Relaxed structures from a DFT study of the 180° domain wall on (10-10) in wurtzite Al0.750Ga0.250N

They can include metastable forms and reference structures, such as a clean host or a free molecule. Learned potentials proposed many of the starting structures, and made any amorphous part.

The alloy with the wall at one place (81 Al, 27 Ga and 108 N atoms), relaxed in r2SCAN+rVV10:
216
Lattice="10.0618 0 0 0 9.3615 0 -0.0046 1.5589 24.3909" pbc="T T T"
N 2.76 2.297 0.929
N 7.805 2.295 0.931
N 7.741 8.449 0.912
N 2.768 8.451 0.926
Al 4.69 8.477 0.942
Al 4.676 2.269 0.95
Al 9.719 2.273 0.953
N 2.781 5.375 0.992
Al 4.695 5.375 0.963
N 7.815 5.38 0.99
Al 9.734 5.371 0.961
Ga 9.724 8.477 0.961
N 0.214 0.727 1.843
Ga 2.153 0.692 1.798
N 5.244 0.697 1.778
Ga 7.183 0.695 1.803
N 0.268 3.817 1.827
Al 2.157 3.822 1.816
N 5.299 3.813 1.822
Al 7.193 3.822 1.812
Al 2.175 6.928 1.832
N 5.289 6.93 1.832
Al 7.183 6.926 1.829
N 0.288 6.896 1.861
N 2.733 0.654 3.646
Ga 4.667 0.685 3.632
N 7.815 0.658 3.646
Al 9.703 0.686 3.639
Al 4.676 3.833 3.619
Al 9.707 3.831 3.619
N 2.781 3.853 3.6
N 7.812 3.855 3.6
N 2.773 6.937 3.637
Al 4.677 6.922 3.627
N 7.81 6.931 3.625
Al 9.709 6.925 3.642
N 0.209 2.263 4.492
Ga 2.159 2.267 4.534
N 5.236 2.296 4.543
Ga 7.188 2.266 4.526
N 0.259 5.372 4.535
Al 2.168 5.378 4.521
N 5.292 5.375 4.523
Al 7.198 5.381 4.521
N 0.239 8.487 4.53
Al 2.14 8.477 4.526
N 5.327 8.45 4.501
Al 7.214 8.476 4.532
Al 4.677 2.27 6.342
Ga 9.704 2.262 6.345
N 2.793 5.338 6.303
Al 4.694 5.364 6.323
N 7.796 5.366 6.318
Al 9.7 5.371 6.325
N 2.734 8.528 6.307
Ga 4.682 8.483 6.327
N 7.796 8.491 6.335
Al 9.698 8.489 6.328
N 2.777 2.253 6.38
N 7.764 2.263 6.375
N 0.26 0.652 7.244
Al 2.151 0.695 7.234
N 5.314 0.725 7.208
Al 7.204 0.689 7.23
Al 2.176 3.818 7.235
N 5.287 3.82 7.235
Al 7.186 3.826 7.237
N 0.193 6.929 7.232
Ga 2.148 6.926 7.224
Al 7.208 6.924 7.224
N 0.278 3.861 7.255
N 5.305 6.892 7.253
N 2.71 0.689 9.034
Ga 4.662 0.698 9.033
N 7.824 0.73 9.01
Al 9.723 0.687 9.034
N 2.797 3.786 9.013
Al 4.695 3.822 9.031
N 7.8 3.816 9.025
Al 9.702 3.822 9.03
Al 4.69 6.919 9.036
N 7.809 6.895 9.014
Al 9.701 6.932 9.037
N 2.796 6.964 9.047
N 0.268 2.261 9.888
Al 2.165 2.26 9.921
N 5.303 2.287 9.941
Al 7.197 2.262 9.916
N 0.209 5.375 9.941
Ga 2.161 5.367 9.944
N 5.29 5.373 9.938
Al 7.197 5.362 9.927
N 0.246 8.486 9.938
Al 2.151 8.493 9.934
Ga 7.2 8.498 9.927
N 5.256 8.461 9.952
N 2.788 2.291 11.704
Al 4.695 2.256 11.725
N 7.746 2.253 11.721
Ga 9.697 2.258 11.731
N 7.818 5.336 11.709
Al 4.684 5.373 11.731
Al 9.715 5.379 11.745
N 2.775 8.461 11.713
Al 4.67 8.494 11.74
Al 9.722 8.482 11.741
N 2.786 5.371 11.786
N 7.831 8.53 11.76
Al 2.161 3.811 12.627
N 5.306 3.815 12.585
Al 7.195 3.81 12.622
N 0.261 6.931 12.639
Al 2.162 6.933 12.632
N 5.239 6.936 12.633
Ga 7.187 6.925 12.627
Ga 2.166 10.06 12.63
N 5.273 10.053 12.632
Al 7.182 10.066 12.628
N 0.268 3.847 12.658
N 0.227 10.024 12.656
N 2.748 3.768 14.418
Ga 4.686 3.801 14.428
N 7.806 3.806 14.418
Al 4.667 6.947 14.435
Al 9.731 6.938 14.45
N 2.78 6.973 14.419
Al 4.675 10.054 14.44
N 7.824 10.096 14.41
Al 9.704 3.81 14.45
N 7.85 6.901 14.453
N 2.791 10.062 14.478
Al 9.712 10.055 14.454
Al 2.163 2.244 15.319
N 5.298 2.214 15.323
N 0.241 2.251 15.313
Al 7.211 2.262 15.303
N 0.197 5.37 15.325
Ga 2.184 5.373 15.305
N 5.308 5.409 15.268
Al 7.224 5.36 15.3
N 0.259 8.501 15.312
Al 2.186 8.505 15.316
N 5.221 8.497 15.311
Ga 7.211 8.499 15.289
Al 5.373 2.24 17.204
Al 0.346 2.254 17.199
N 2.265 2.254 17.2
N 7.291 2.286 17.183
N 7.335 5.333 17.174
Al 0.339 5.364 17.2
N 2.256 5.366 17.25
Ga 5.353 5.369 17.206
Al 0.366 8.504 17.195
N 2.28 8.5 17.201
Al 5.34 8.513 17.194
N 7.245 8.502 17.216
N 9.787 3.806 18.04
N 9.849 6.941 18.035
Al 2.868 3.799 18.07
N 4.754 3.767 18.089
Al 7.902 3.806 18.069
Al 2.855 6.94 18.07
Ga 7.914 6.927 18.064
N 4.735 6.972 18.052
Al 2.864 10.062 18.069
N 4.761 10.061 18.085
Ga 7.909 10.069 18.082
N 9.856 10.055 18.08
Ga 0.36 3.8 19.886
N 2.308 3.801 19.878
Al 5.383 3.794 19.88
N 7.291 3.808 19.87
Ga 0.367 6.944 19.894
N 2.318 6.939 19.887
Ga 5.38 6.947 19.888
N 7.329 6.934 19.921
Al 0.362 10.059 19.89
N 2.264 10.063 19.875
Al 5.369 10.063 19.887
N 7.266 10.062 19.922
Al 2.877 2.247 20.779
N 9.784 2.216 20.8
N 4.78 2.252 20.788
Al 7.884 2.256 20.783
N 4.755 5.335 20.751
Al 2.871 5.365 20.762
Al 7.899 5.358 20.766
N 9.786 5.371 20.818
Al 2.867 8.51 20.767
N 4.756 8.538 20.805
Al 7.898 8.508 20.775
N 9.792 8.535 20.795
N 2.243 5.334 22.547
N 2.233 8.538 22.547
N 2.248 2.249 22.576
Al 5.382 2.246 22.592
Al 0.352 2.252 22.59
N 7.277 2.26 22.584
N 7.323 5.331 22.557
Al 0.354 5.366 22.602
Ga 5.387 5.362 22.591
Al 0.349 8.502 22.586
Al 5.381 8.513 22.59
N 7.266 8.531 22.551
Al 2.848 3.804 23.439
Al 7.903 3.8 23.447
Ga 2.83 6.939 23.44
Ga 7.88 6.943 23.441
Al 2.857 10.059 23.438
Al 7.877 10.06 23.433
N 9.794 10.056 23.415
N 4.762 3.774 23.467
N 9.826 3.806 23.459
N 9.88 6.94 23.472
N 4.823 6.969 23.479
N 4.779 10.057 23.451
